Relaxed surfaces of Sb2NLa3 (Pnma)

Miller indices refer to the conventional cell with roughly a = 12.6 Å, b = 4.3 Å, c = 13.1 Å. A slab's termination, or an adsorbate's site, needn't be the most stable one. Unless it was free, the lattice is the bulk crystal's, which may come from another functional.

A (013) slab (48 La, 16 N and 32 Sb atoms), relaxed in r2SCAN+rVV10:
96
Lattice="12.5838 0 0 0 18.6683 0 0 0 27.1707" pbc="T T F"
N 9.211 4.954 8.16
N 9.664 14.289 8.16
Sb 6.225 2.664 8.306
Sb 8.365 8.767 8.342
Sb 0.067 11.998 8.306
Sb 10.511 18.101 8.342
La 7.133 5.766 8.403
La 11.743 15.1 8.403
La 9.534 2.623 8.547
La 9.342 11.957 8.547
La 1.749 9.319 8.794
La 4.543 18.653 8.794
La 10.63 6.372 8.868
La 8.245 15.706 8.868
La 0.781 0.647 9.509
La 3.401 3.538 9.525
Sb 0.116 3.917 9.479
Sb 4.009 6.992 9.501
La 5.511 9.981 9.509
La 2.891 12.872 9.525
Sb 6.175 13.251 9.479
Sb 2.283 16.326 9.501
N 3.023 1.263 9.675
N 3.269 10.597 9.675
N 9.342 2.11 10.882
N 9.534 11.445 10.882
Sb 12.476 8.758 11.363
Sb 6.399 18.093 11.363
La 7.177 2.684 11.499
Sb 8.443 5.759 11.492
La 11.699 12.018 11.499
Sb 10.432 15.093 11.492
La 9.178 9.027 11.624
La 9.698 18.361 11.624
La 1.716 6.103 11.866
La 4.576 15.438 11.866
La 10.813 3.368 12.076
La 8.062 12.702 12.076
La 3.425 0.278 12.523
La 5.346 6.767 12.524
La 2.867 9.612 12.523
La 0.946 16.101 12.524
Sb 0.159 0.733 12.695
Sb 4.049 3.709 12.66
Sb 6.132 10.067 12.695
Sb 2.243 13.043 12.66
N 3.182 7.336 13.15
N 3.11 16.67 13.15
N 9.474 8.304 14.021
N 9.402 17.638 14.021
Sb 8.535 2.596 14.51
Sb 12.424 5.573 14.475
Sb 10.341 11.931 14.51
Sb 6.451 14.907 14.475
La 9.159 6.028 14.648
La 11.638 8.873 14.646
La 9.716 15.362 14.648
La 7.238 18.207 14.646
La 1.77 2.938 15.095
La 4.521 12.272 15.095
La 10.868 0.202 15.305
La 8.008 9.536 15.305
La 2.886 6.613 15.547
La 3.406 15.947 15.547
Sb 4.141 0.546 15.679
La 5.407 3.622 15.672
Sb 2.151 9.881 15.679
La 0.885 12.956 15.672
Sb 6.185 6.881 15.808
Sb 0.107 16.215 15.808
N 3.242 4.195 16.289
N 3.05 13.529 16.289
N 9.561 5.043 17.496
N 9.315 14.377 17.496
La 9.183 2.768 17.646
La 9.693 12.102 17.646
Sb 12.467 2.388 17.692
La 11.803 5.659 17.661
Sb 10.301 8.648 17.67
Sb 6.408 11.723 17.692
La 7.073 14.993 17.661
Sb 8.575 17.982 17.67
La 4.339 9.268 18.303
La 1.953 18.602 18.303
La 8.04 6.321 18.377
La 10.835 15.655 18.377
La 3.05 3.683 18.624
La 3.242 13.017 18.624
La 5.451 0.54 18.768
Sb 2.073 6.873 18.828
La 0.841 9.874 18.768
Sb 4.219 16.207 18.828
Sb 6.359 3.642 18.865
Sb 12.517 12.976 18.865
N 3.373 1.351 19.01
N 2.919 10.685 19.01

A (012) slab (36 La, 12 N and 24 Sb atoms), relaxed in r2SCAN+rVV10:
72
Lattice="12.5838 0 0 0 15.8244 0 0 0 27.7671" pbc="T T F"
N 9.303 14.079 8.172
La 7.143 14.688 8.324
Sb 6.291 11.72 8.81
La 10.81 15.438 8.806
La 9.591 11.787 9.132
Sb 4.176 0.146 9.196
Sb 10.53 8.698 9.52
Sb 0.127 13.17 9.776
La 4.539 9.222 9.867
La 3.441 12.876 9.881
N 9.581 5.029 10.023
La 11.695 5.76 10.098
Sb 12.447 2.598 10.525
La 8.187 6.577 10.48
La 0.806 10.015 10.47
N 3.069 10.641 10.591
Sb 2.245 7.061 10.936
La 9.183 2.92 10.973
Sb 8.479 15.498 11.207
La 1.756 0.138 11.429
N 9.349 11.777 11.488
La 2.844 3.667 11.565
Sb 6.131 4.237 11.603
La 5.38 0.933 12.004
La 7.182 12.449 11.967
N 3.18 1.585 12.548
Sb 6.402 9.24 12.468
La 10.831 13.208 12.47
La 9.694 9.566 12.762
Sb 4.061 13.702 12.908
Sb 10.392 6.331 13.148
N 9.48 2.656 13.328
La 4.59 6.693 13.443
La 3.431 10.331 13.38
Sb 0.152 10.78 13.559
La 11.656 3.356 13.793
La 0.928 7.509 13.974
Sb 12.432 0.086 14.208
La 7.994 4.172 14.324
La 9.152 0.535 14.387
N 3.104 8.209 14.44
Sb 2.192 4.534 14.619
Sb 8.523 12.988 14.859
La 2.889 1.299 15.005
N 9.403 9.28 15.22
Sb 6.182 1.626 15.3
La 1.753 13.482 15.297
La 7.204 9.932 15.763
La 5.402 14.241 15.8
Sb 6.453 6.628 16.164
La 9.739 7.198 16.202
La 10.827 10.727 16.338
N 3.235 14.912 16.279
Sb 4.105 11.191 16.56
Sb 10.339 3.805 16.831
La 3.401 7.945 16.795
N 9.514 0.224 17.176
Sb 0.137 8.268 17.242
La 11.778 0.85 17.297
La 4.397 4.289 17.287
La 0.889 5.105 17.669
N 3.003 5.836 17.744
La 8.045 1.644 17.9
La 9.142 13.814 17.886
Sb 12.456 13.52 17.991
Sb 2.054 2.168 18.247
Sb 8.408 10.719 18.571
La 2.993 14.902 18.636
La 1.773 11.252 18.961
Sb 6.293 14.97 18.957
La 5.441 12.001 19.443
N 3.281 12.611 19.595

A (001) slab (12 La, 4 N and 8 Sb atoms), relaxed in r2SCAN+rVV10:
24
Lattice="4.4293 0 0 0 12.5838 0 0 0 29.2845" pbc="T T F"
Sb 3.322 3.951 8.118
La 1.107 1.796 8.967
La 1.107 5.187 10.01
Sb 3.322 12.425 10.487
N 1.107 3.11 10.859
La 3.322 9.266 11.023
La 3.322 2.819 11.867
N 1.107 9.477 11.925
Sb 3.322 6.197 12.343
La 1.107 11.726 12.8
La 1.107 8.057 13.8
Sb 1.107 2.212 14.471
Sb 3.322 10.371 14.813
La 3.322 4.527 15.485
La 3.322 0.858 16.484
Sb 1.107 6.387 16.942
N 3.322 3.107 17.359
La 1.107 9.765 17.417
La 1.107 3.318 18.261
N 3.322 9.474 18.426
Sb 1.107 0.159 18.797
La 3.322 7.397 19.274
La 3.322 10.788 20.318
Sb 1.107 8.633 21.167

A (011) slab (36 La, 12 N and 24 Sb atoms), relaxed in r2SCAN+rVV10:
72
Lattice="12.5838 0 0 0 13.8403 0 0 0 27.8183" pbc="T T F"
N 9.499 6.251 8.14
N 9.377 13.171 8.14
La 11.672 6.826 8.159
La 7.204 13.746 8.159
La 10.883 0.821 8.444
La 7.993 7.741 8.444
Sb 4.204 1.265 8.723
Sb 2.088 8.185 8.723
Sb 12.406 3.994 9.333
Sb 6.47 10.914 9.333
La 9.158 4.422 9.762
La 9.718 11.342 9.762
La 2.848 5.316 10.079
Sb 6.136 5.811 10.051
La 3.444 12.237 10.079
Sb 0.156 12.731 10.051
Sb 8.517 1.362 10.767
Sb 10.359 8.282 10.767
La 1.773 1.862 10.879
La 4.519 8.782 10.879
La 5.384 2.754 11.263
La 0.908 9.674 11.263
N 3.19 3.537 11.605
N 3.102 10.457 11.605
N 9.481 4.833 12.063
N 9.395 11.754 12.063
La 11.665 5.563 12.296
La 7.211 12.483 12.296
La 8.016 6.492 12.672
La 10.859 13.412 12.672
Sb 4.094 0.047 12.824
Sb 2.198 6.967 12.824
Sb 12.446 2.587 13.576
Sb 6.43 9.507 13.576
La 9.153 3.017 13.807
La 9.723 9.937 13.807
La 2.861 3.904 14.011
La 3.431 10.824 14.011
Sb 6.154 4.333 14.242
Sb 0.138 11.253 14.242
Sb 10.386 6.874 14.994
Sb 8.49 13.794 14.994
La 1.724 0.428 15.146
La 4.568 7.349 15.146
La 5.373 1.357 15.522
La 0.919 8.278 15.522
N 3.189 2.087 15.756
N 3.103 9.007 15.756
N 9.482 3.384 16.213
N 9.393 10.304 16.213
La 11.676 4.166 16.556
La 7.2 11.086 16.556
La 8.065 5.058 16.939
La 10.811 11.978 16.939
Sb 2.225 5.558 17.051
Sb 4.067 12.478 17.051
La 9.139 1.604 17.739
La 9.736 8.524 17.739
Sb 12.428 1.109 17.767
Sb 6.448 8.029 17.767
La 2.866 2.499 18.057
La 3.426 9.419 18.057
Sb 6.114 2.926 18.485
Sb 0.178 9.846 18.485
Sb 10.496 5.655 19.095
Sb 8.38 12.575 19.095
La 4.591 6.099 19.375
La 1.701 13.019 19.375
La 5.38 0.094 19.66
N 3.207 0.669 19.678
La 0.912 7.014 19.66
N 3.085 7.589 19.678
